Relaxed surfaces of PbTi2Si2P6O25 (R-3)

Miller indices refer to the conventional cell with roughly a = 8.2 Å, c = 25.7 Å. A slab's termination, or an adsorbate's site, needn't be the most stable one. Unless it was free, the lattice is the bulk crystal's, which may come from another functional.

A (0001) slab (50 O, 12 P, 2 Pb, 4 Si and 4 Ti atoms), relaxed in r2SCAN+rVV10+U with the first 32 atoms held:
72
Lattice="8.3091 0 0 -4.1546 7.1959 0 0 0 30.6532" pbc="T T F"
O 6.776 0.277 12.09
O 1.007 1.189 12.09
Si 4.155 2.399 12.074
O 4.681 5.73 12.09
P 1.191 2.67 12.35
P -2.438 4.829 12.35
P 1.247 6.893 12.35
O 4.429 0.907 12.653
O 2.726 2.906 12.653
O 5.309 3.382 12.653
O 0.397 3.06 13.582
O -1.703 5.322 13.582
O 1.306 6.01 13.582
Pb 0 4.797 14.745
O -1.306 3.585 15.908
O 1.703 4.272 15.908
O -0.397 6.535 15.908
O -0.275 1.491 16.837
O 3 6.212 16.837
O -2.726 6.688 16.837
P -1.247 2.702 17.14
P 2.438 4.765 17.14
P -1.191 6.925 17.14
Si 0 0 17.416
O 3.148 1.21 17.401
O 5.687 2.121 17.401
O 3.628 3.865 17.401
O -0.72 3.405 18.374
O 1.566 4.87 18.374
O -0.846 6.118 18.374
Ti 4.155 2.399 18.539
O 0 0 19.024
O -0.357 1.587 7.39
O 2.959 6.094 7.39
O -2.602 6.711 7.39
O 3.006 1.407 8.286
O 5.587 1.9 8.286
O 3.87 3.889 8.286
P -1.174 2.063 8.552
P 2.955 5.148 8.552
P -1.781 7.182 8.552
O -0.949 3.55 8.837
O 1.554 4.599 8.837
O -0.605 6.242 8.837
Si 4.155 2.399 8.855
O 1.554 0.118 9.835
O 7.43 1.287 9.835
O 3.48 5.791 9.835
Ti 0 4.797 9.961
O 4.155 2.399 10.469
Ti 0 0 10.955
O 0.852 3.481 11.113
O -1.566 4.718 11.113
O 0.714 6.193 11.113
Ti 0 4.797 19.511
O 4.979 1.068 19.687
O 2.59 2.35 19.687
O 4.895 3.778 19.687
Si 0 0 20.623
O 0.517 3.33 20.652
O -1.529 5.083 20.652
O 1.012 5.979 20.652
P 5.34 0.266 20.921
P 1.715 2.438 20.921
P 5.408 4.491 20.921
O 6.884 0.508 21.207
O 1.152 0.98 21.207
O 4.427 5.708 21.207
O 4.603 0.669 22.176
O 2.432 2.875 22.176
O 5.428 3.652 22.176
Pb 4.155 2.399 23.438

A (2-1-16) slab (100 O, 24 P, 4 Pb, 8 Si and 8 Ti atoms), relaxed in r2SCAN+rVV10+U with the first 60 atoms held:
144
Lattice="12.8568 0 0 -5.37 13.3524 0 0 0 27.4139" pbc="T T F"
O 4.252 11.074 10.89
O 5.839 6.514 11.463
O 2.453 1.534 11.785
P 7.986 2.919 11.759
O 7.14 4.176 11.808
O 7.924 7.792 11.805
P 4.227 12.368 11.798
Ti 5.288 4.712 11.879
O 4.478 2.963 12.063
P 6.445 7.729 12.136
O 3.547 5.513 12.153
Pb -3.253 9.033 12.217
O 3.175 9.033 12.217
P -0.095 10.337 12.297
O 2.803 12.553 12.28
O 7.242 1.75 12.37
Ti 6.432 0.002 12.554
O 4.58 0.538 12.625
O 9.267 3.18 12.648
P 2.123 5.698 12.635
O -1.574 10.274 12.628
P 3.735 1.794 12.674
O 0.606 9.06 12.912
O 0.511 11.552 12.97
O 5.159 12.117 12.967
Si 2.105 8.603 13.337
O 8.437 10.437 13.312
O 1.594 4.533 13.45
O 2.098 6.992 13.543
O 6.149 7.722 13.62
O 5.571 4.748 13.793
O 9.622 5.477 13.871
O -2.731 7.936 13.964
O 3.283 2.033 14.102
Si 9.615 3.867 14.077
O 6.561 0.353 14.447
O 11.209 0.918 14.444
O 11.114 3.41 14.502
P 7.986 10.675 14.74
O 0.438 2.196 14.786
P 9.597 6.772 14.779
O 2.453 9.29 14.765
O 7.14 11.932 14.789
Ti 5.288 12.468 14.86
O 4.478 10.719 15.043
P 11.815 2.132 15.116
O 3.547 13.269 15.133
Pb 2.117 3.437 15.197
O 8.545 3.437 15.197
P 5.275 4.741 15.278
O 8.173 6.957 15.261
O 7.242 9.506 15.351
Ti 6.432 7.758 15.535
P 7.493 0.102 15.615
O 3.796 4.678 15.609
O 4.58 8.294 15.606
O -3.59 10.936 15.629
P 3.735 9.551 15.655
O 5.881 5.956 15.951
O 7.468 1.396 16.524
O 4.852 0.758 7.29
O 3.181 8.209 7.267
O 7.422 0.621 7.802
O 4.655 5.73 7.826
O 0.058 2.382 7.869
O 4.276 3.221 8.082
P 6.063 0.209 8.189
O 0.513 12.071 8.407
Si 4.257 1.683 8.536
O -4.122 11.611 8.457
P 2.602 8.503 8.596
O 1.637 9.704 8.594
P 4.171 4.673 8.744
O -0.909 8.722 8.843
O 9.872 7.255 8.874
Pb 9.597 1.284 8.996
Ti -0.132 10.371 9.039
O 2.684 4.854 9.107
O 2.855 1.288 9.171
O 1.832 7.322 9.224
P -0.176 2.601 9.319
O -0.678 6.341 9.429
O -1.794 11.2 9.371
O 5.504 1.039 9.484
P -1.69 7.534 9.538
O 11.22 2.696 9.718
Ti 1.041 5.678 9.685
O 3.751 8.835 9.654
P -3.319 11.342 9.666
O 0.501 3.874 9.878
O 4.984 4.485 10.029
O 0.433 1.395 10.181
Si 1.925 0.839 10.411
O 8.409 2.604 10.358
O -3.805 10.14 10.485
O -3.376 12.598 10.667
O 0.318 10.361 10.831
O 10.054 0.155 10.948
O -1.804 7.878 11.051
Si 4.218 9.449 11.06
O 1.15 5.998 11.5
O 5.716 8.986 11.497
O 6.004 3.483 15.917
O -2.287 6.472 15.914
Si 7.502 3.02 16.353
O 0.667 4.591 16.363
O 1.666 12.315 16.466
O 11.402 2.108 16.582
O -3.13 13.224 16.746
O 2.668 2.33 16.929
Si -3.062 11.631 17.003
O 3.311 9.865 17.056
O -1.57 11.074 17.233
O 6.736 7.984 17.385
O -1.638 8.596 17.535
P 2.182 1.128 17.748
Ti -2.177 6.791 17.729
O 0.5 9.774 17.696
O 7.969 3.635 17.76
P 0.553 4.935 17.876
O 6.216 11.43 17.929
O 0.658 1.27 18.043
O -0.459 6.129 17.985
P -0.96 9.869 18.095
O 9.888 5.148 18.189
O -3.992 11.182 18.243
O 9.037 7.616 18.307
Ti 11.852 2.099 18.375
Pb 2.123 11.186 18.417
O 1.848 5.214 18.54
O -0.228 3.748 18.571
P 7.549 7.797 18.67
O 10.083 2.766 18.82
P 9.118 3.967 18.818
Si 7.463 10.787 18.878
O 11.207 0.398 19.007
O 2.986 0.859 18.957
P 5.657 12.26 19.225
O 7.444 9.248 19.332
O -1.195 10.087 19.545
O 7.065 6.74 19.588
O 4.298 11.848 19.612
O 8.539 4.261 20.147
O 6.868 11.712 20.124

A (10-14) slab (75 O, 18 P, 3 Pb, 6 Si and 6 Ti atoms), relaxed in r2SCAN+rVV10+U with the first 70 atoms held:
108
Lattice="8.3091 0 0 0 12.8568 0 0 0 32.8229" pbc="T T F"
O 2.848 11.282 11.561
O 6.776 5.839 11.822
O 7.302 1.191 12.028
P 5.401 6.445 12.014
O 2.451 8.437 12.14
O 3.88 0.606 12.261
Si 4.155 2.105 12.821
O 7.463 3.547 12.825
Ti 0 5.288 12.856
O 0.526 7.14 12.983
P 7.118 2.123 13.208
O 4.875 6.149 13.402
P 1.717 7.986 13.388
O 5.583 2.098 13.592
O 4.551 10.126 13.646
O 1.566 4.478 13.655
O 3 2.453 13.909
O 1.154 9.267 14.124
O 7.912 1.594 14.387
O 2.588 7.242 14.378
O 6.88 9.622 14.441
P 2.438 3.735 14.645
O 7.589 5.571 14.631
P 5.346 9.597 14.825
O 3.628 4.58 15.05
Ti 4.155 6.432 15.177
O 5 8.173 15.208
Si 0 9.615 15.212
O 0.275 11.114 15.772
O 1.703 3.283 15.893
P 7.063 5.275 16.019
O 5.161 10.529 16.005
O 5.687 5.881 16.211
Pb 0 2.117 16.411
O 7.003 3.796 16.351
O 0 8.545 16.411
O 1.306 0.438 16.472
O 2.622 11.209 16.612
O 3.148 6.561 16.818
P 1.247 11.815 16.804
O 6.606 0.951 16.93
O 8.034 5.976 17.051
Si 0 7.475 17.611
O 3.309 8.917 17.615
Ti 4.155 10.658 17.646
O 4.681 12.51 17.772
P 2.963 7.493 17.998
P 5.871 0.499 18.178
O 0.72 11.519 18.192
O 0.397 2.639 18.436
O 1.429 7.468 18.382
O 5.721 9.848 18.445
O 7.155 7.823 18.698
O 5.309 1.78 18.914
O 2.726 2.135 19.231
O 3.758 6.964 19.177
O 6.743 12.612 19.168
P 6.593 9.105 19.435
O 3.434 10.942 19.421
P 1.191 2.11 19.615
O 7.783 9.95 19.84
O 0.846 0.687 19.998
Si 4.155 2.129 20.002
Ti 0 11.802 19.966
O 4.429 3.627 20.562
O 5.858 8.653 20.683
O 1.007 3.042 20.795
P 2.908 10.645 20.809
O 1.533 11.251 21.001
O 5.461 5.808 21.262
O 6.345 3.059 7.25
O 4.742 1.593 8.329
P 5.91 2.519 8.566
O 0.464 4.687 8.77
O 7.094 1.765 9.315
O 5.483 3.697 9.561
O 2.806 4.278 9.658
O 4.001 12.732 9.853
P 1.249 4.419 9.963
Si 4.222 4.221 10.438
Ti 0.115 1.416 10.523
O 0.936 2.943 10.564
O 1.686 0.436 10.853
O 4.463 5.749 10.958
P 3.129 12.7 11.051
O 1.07 5.258 11.222
Pb 4.205 9.59 11.523
O 4.116 3.221 11.69
O 5.585 7.903 11.687
O 4.193 1.012 21.133
O 2.724 9.187 21.135
Pb 4.104 7.5 21.3
O 7.24 11.832 21.601
P 5.18 4.39 21.772
O 3.846 11.341 21.865
O 6.623 3.797 21.969
O 7.373 1.29 22.259
Ti 8.194 2.817 22.3
Si 4.087 0.013 22.385
P 7.061 12.671 22.86
O 4.308 4.358 22.97
O 5.503 12.812 23.165
O 2.826 0.536 23.262
O 1.215 2.469 23.508
O 7.845 12.403 24.053
P 2.399 1.715 24.257
O 3.567 2.641 24.494
O 1.964 1.174 25.573

A (10-14) slab (75 O, 18 P, 3 Pb, 6 Si and 6 Ti atoms), relaxed in r2SCAN+rVV10+U with the first 70 atoms held:
108
Lattice="8.3091 0 0 0 12.8568 0 0 0 32.8229" pbc="T T F"
O 2.848 11.282 11.561
O 6.776 5.839 11.822
O 7.302 1.191 12.028
P 5.401 6.445 12.014
O 2.451 8.437 12.14
O 3.88 0.606 12.261
Si 4.155 2.105 12.821
O 7.463 3.547 12.825
Ti 0 5.288 12.856
O 0.526 7.14 12.983
P 7.118 2.123 13.208
O 4.875 6.149 13.402
P 1.717 7.986 13.388
O 5.583 2.098 13.592
O 4.551 10.126 13.646
O 1.566 4.478 13.655
O 3 2.453 13.909
O 1.154 9.267 14.124
O 7.912 1.594 14.387
O 2.588 7.242 14.378
O 6.88 9.622 14.441
P 2.438 3.735 14.645
O 7.589 5.571 14.631
P 5.346 9.597 14.825
O 3.628 4.58 15.05
Ti 4.155 6.432 15.177
O 5 8.173 15.208
Si 0 9.615 15.212
O 0.275 11.114 15.772
O 1.703 3.283 15.893
P 7.063 5.275 16.019
O 5.161 10.529 16.005
O 5.687 5.881 16.211
Pb 0 2.117 16.411
O 7.003 3.796 16.351
O 0 8.545 16.411
O 1.306 0.438 16.472
O 2.622 11.209 16.612
O 3.148 6.561 16.818
P 1.247 11.815 16.804
O 6.606 0.951 16.93
O 8.034 5.976 17.051
Si 0 7.475 17.611
O 3.309 8.917 17.615
Ti 4.155 10.658 17.646
O 4.681 12.51 17.772
P 2.963 7.493 17.998
P 5.871 0.499 18.178
O 0.72 11.519 18.192
O 0.397 2.639 18.436
O 1.429 7.468 18.382
O 5.721 9.848 18.445
O 7.155 7.823 18.698
O 5.309 1.78 18.914
O 2.726 2.135 19.231
O 3.758 6.964 19.177
O 6.743 12.612 19.168
P 6.593 9.105 19.435
O 3.434 10.942 19.421
P 1.191 2.11 19.615
O 7.783 9.95 19.84
O 0.846 0.687 19.998
Si 4.155 2.129 20.002
Ti 0 11.802 19.966
O 4.429 3.627 20.562
O 5.858 8.653 20.683
O 1.007 3.042 20.795
P 2.908 10.645 20.809
O 1.533 11.251 21.001
O 5.461 5.808 21.262
O 6.482 3.176 7.276
O 4.825 1.66 8.221
P 5.974 2.577 8.542
O 0.457 4.66 8.785
O 7.126 1.798 9.318
O 5.494 3.713 9.563
O 2.81 4.284 9.659
O 4.003 12.755 9.842
P 1.254 4.407 9.975
Si 4.228 4.221 10.437
Ti 0.129 1.416 10.531
O 0.967 2.938 10.595
O 1.685 0.421 10.855
O 4.463 5.752 10.959
P 3.14 12.7 11.039
O 1.069 5.263 11.224
Pb 4.193 9.598 11.541
O 4.121 3.224 11.692
O 5.578 7.908 11.684
O 4.188 1.009 21.131
O 2.731 9.182 21.139
Pb 4.116 7.492 21.282
O 7.241 11.828 21.599
P 5.169 4.39 21.784
O 3.847 11.338 21.864
O 6.624 3.812 21.968
O 7.342 1.295 22.227
Ti 8.18 2.817 22.292
Si 4.081 0.012 22.386
P 7.055 12.684 22.847
O 4.306 4.335 22.981
O 5.499 12.806 23.163
O 2.815 0.52 23.26
O 1.183 2.435 23.505
O 7.852 12.431 24.038
P 2.335 1.657 24.281
O 3.484 2.573 24.601
O 1.827 1.057 25.546

A (2-1-16) slab (150 O, 36 P, 6 Pb, 12 Si and 12 Ti atoms), relaxed in r2SCAN+rVV10+U with the first 74 atoms held:
216
Lattice="12.8568 0 0 -5.37 13.3524 0 0 0 33.3754" pbc="T T F"
O 6.149 7.722 13.62
O 5.571 4.748 13.793
O 9.622 5.477 13.871
O -2.731 7.936 13.964
O 3.283 2.033 14.102
Si 9.615 3.867 14.077
O 6.561 0.353 14.447
O 11.209 0.918 14.444
O 11.114 3.41 14.502
P 7.986 10.675 14.74
O 0.438 2.196 14.786
P 9.597 6.772 14.779
O 2.453 9.29 14.765
O 7.14 11.932 14.789
Ti 5.288 12.468 14.86
O 4.478 10.719 15.043
P 11.815 2.132 15.116
O 3.547 13.269 15.133
Pb 2.117 3.437 15.197
O 8.545 3.437 15.197
P 5.275 4.741 15.278
O 8.173 6.957 15.261
O 7.242 9.506 15.351
Ti 6.432 7.758 15.535
P 7.493 0.102 15.615
O 3.796 4.678 15.609
O 4.58 8.294 15.606
O -3.59 10.936 15.629
P 3.735 9.551 15.655
O 5.976 3.464 15.893
O -2.328 6.521 15.947
O 5.881 5.956 15.951
Si 7.475 3.006 16.317
O 0.951 4.84 16.292
O 1.594 12.289 16.431
O 7.468 1.396 16.524
O 11.519 2.125 16.601
O 5.571 12.504 16.774
O 2.639 2.34 16.945
O -3.235 13.233 16.852
O 3.283 9.789 17.083
Si -3.241 11.623 17.058
O 6.561 8.109 17.428
O -1.648 8.674 17.425
O -1.743 11.166 17.482
O 7.823 3.693 17.746
P 0.499 5.079 17.72
P 2.11 1.175 17.76
O -0.347 6.335 17.769
Ti -2.199 6.872 17.84
O 0.438 9.952 17.766
O 9.848 5.123 18.024
O 8.917 7.673 18.114
P -1.041 9.888 18.097
O 0.687 1.36 18.242
O -4.312 11.193 18.178
Pb 2.117 11.193 18.178
O -0.245 3.91 18.332
P 5.275 12.497 18.259
Ti 11.802 2.161 18.516
O 9.95 2.698 18.587
P 9.105 3.954 18.636
O 1.78 5.34 18.61
P 7.493 7.858 18.596
O 3.796 12.434 18.59
O 11.251 0.359 18.932
O 3.042 0.924 18.928
O 5.976 11.22 18.874
Si 7.475 10.762 19.298
O 0.951 12.596 19.273
O 6.964 6.693 19.412
O 7.468 9.152 19.505
O -1.338 9.881 19.582
O -1.915 6.908 19.755
O 3.105 8.119 7.305
O 4.877 0.706 7.404
O 4.483 5.725 7.78
O 7.45 0.635 7.915
O 0.038 2.693 8.075
O 4.226 3.213 8.099
P 6.098 0.235 8.342
O -3.961 11.652 8.435
Si 4.258 1.686 8.598
P 4.012 4.673 8.712
P 2.587 8.447 8.654
O 1.689 9.698 8.669
O 0.58 12.111 8.664
O 9.91 7.319 8.836
Pb 9.662 1.339 8.884
O -0.827 8.716 8.91
O 2.507 4.788 9.02
O 2.865 1.286 9.249
Ti -0.049 10.37 9.213
O 1.804 7.301 9.324
O -0.697 6.29 9.425
P -0.189 2.697 9.549
P -1.658 7.534 9.532
O -1.724 11.174 9.536
O 5.528 1.145 9.567
O 3.779 8.734 9.671
P -3.263 11.348 9.699
Ti 0.998 5.679 9.829
O 11.201 2.715 9.926
O 4.792 4.583 10.031
O 0.414 1.368 10.21
O 8.429 2.563 10.317
O 0.499 3.874 10.277
Si 1.906 0.827 10.461
O -3.832 10.138 10.456
O 10.016 0.025 10.719
O -3.391 12.587 10.714
O 0.398 10.251 10.986
O 4.108 10.968 10.961
O -1.794 7.816 11.061
Si 4.14 9.363 11.104
O 5.818 6.511 11.482
O 5.663 8.978 11.531
O 1.126 6.114 11.626
P 7.944 2.903 11.678
O 7.047 4.132 11.687
P 4.105 12.369 11.674
Ti 5.243 4.743 11.845
O 7.897 7.798 11.785
O 2.393 1.536 11.85
O 4.412 2.99 12.043
O 2.609 12.611 12
P 6.426 7.736 12.133
Pb -3.24 9.002 12.141
O 3.077 8.866 12.218
O 7.133 1.742 12.305
O 3.482 5.566 12.259
P -0.095 10.325 12.447
O 4.59 0.563 12.502
O -1.586 10.31 12.62
Ti 6.418 0.061 12.664
P 3.698 1.812 12.653
O 9.159 3.183 12.667
P 2.08 5.722 12.765
O 4.906 12.244 12.963
O 0.537 9.047 13.104
O 0.488 11.576 13.063
O 8.452 10.41 13.325
Si 2.053 8.542 13.404
O 1.514 4.505 13.466
O 2.02 6.954 13.742
O 2.213 7.676 19.633
O 2.719 10.125 19.909
Si 2.18 6.087 19.971
O 8.638 4.219 20.051
O 3.745 3.053 20.312
O 3.697 5.582 20.272
O -0.672 2.386 20.412
P 2.153 8.908 20.61
Ti 3.185 1.216 20.712
O 7.931 11.446 20.708
P 0.536 12.817 20.722
O 5.819 4.319 20.755
O 5.013 0.714 20.873
P 4.328 4.304 20.928
O 0.752 9.063 21.116
O -2.9 12.887 21.071
Pb 7.473 5.628 21.234
O 1.157 5.764 21.157
P -2.193 6.894 21.242
O -0.179 11.639 21.332
O 1.624 2.019 21.375
Ti -1.009 9.886 21.531
O 1.84 13.094 21.525
O 9.193 6.831 21.59
P 0.128 2.26 21.702
O 3.107 8.515 21.749
O -2.813 10.497 21.688
P -3.711 11.726 21.698
O -1.43 5.651 21.844
O -1.585 8.119 21.894
Si 0.093 5.266 22.272
O 6.027 6.814 22.315
O 0.126 3.661 22.415
O 3.836 4.378 22.39
O -0.413 1.252 22.656
O 7.624 2.042 22.661
Si 7.698 0.45 22.914
O 8.066 4.492 22.92
O 3.734 10.755 23.098
O -4.196 12.066 23.058
O 3.82 13.261 23.165
O -0.558 10.046 23.344
O 5.889 11.915 23.45
Ti 3.236 8.951 23.547
P 7.496 3.281 23.676
O 0.454 5.895 23.704
O 4.076 0.131 23.808
O 5.958 3.455 23.84
P 5.892 7.096 23.843
P 4.423 11.933 23.827
O 4.93 8.339 23.951
O 2.43 7.329 24.052
O 1.369 13.344 24.126
Ti 4.282 4.259 24.162
O 1.727 9.841 24.355
O 5.061 5.913 24.465
O 7.181 7.31 24.539
Pb 7.428 13.29 24.492
O 3.653 2.518 24.711
O 2.545 4.932 24.706
P 1.646 6.183 24.721
P 0.221 9.956 24.664
Si -0.025 12.944 24.778
O 8.195 2.977 24.941
P 3.506 1.042 25.033
O 0.007 11.416 25.277
O 4.196 11.936 25.3
O 2.153 0.642 25.461
O -0.25 8.904 25.596
O 4.726 0.571 25.972
O 1.128 6.51 26.071
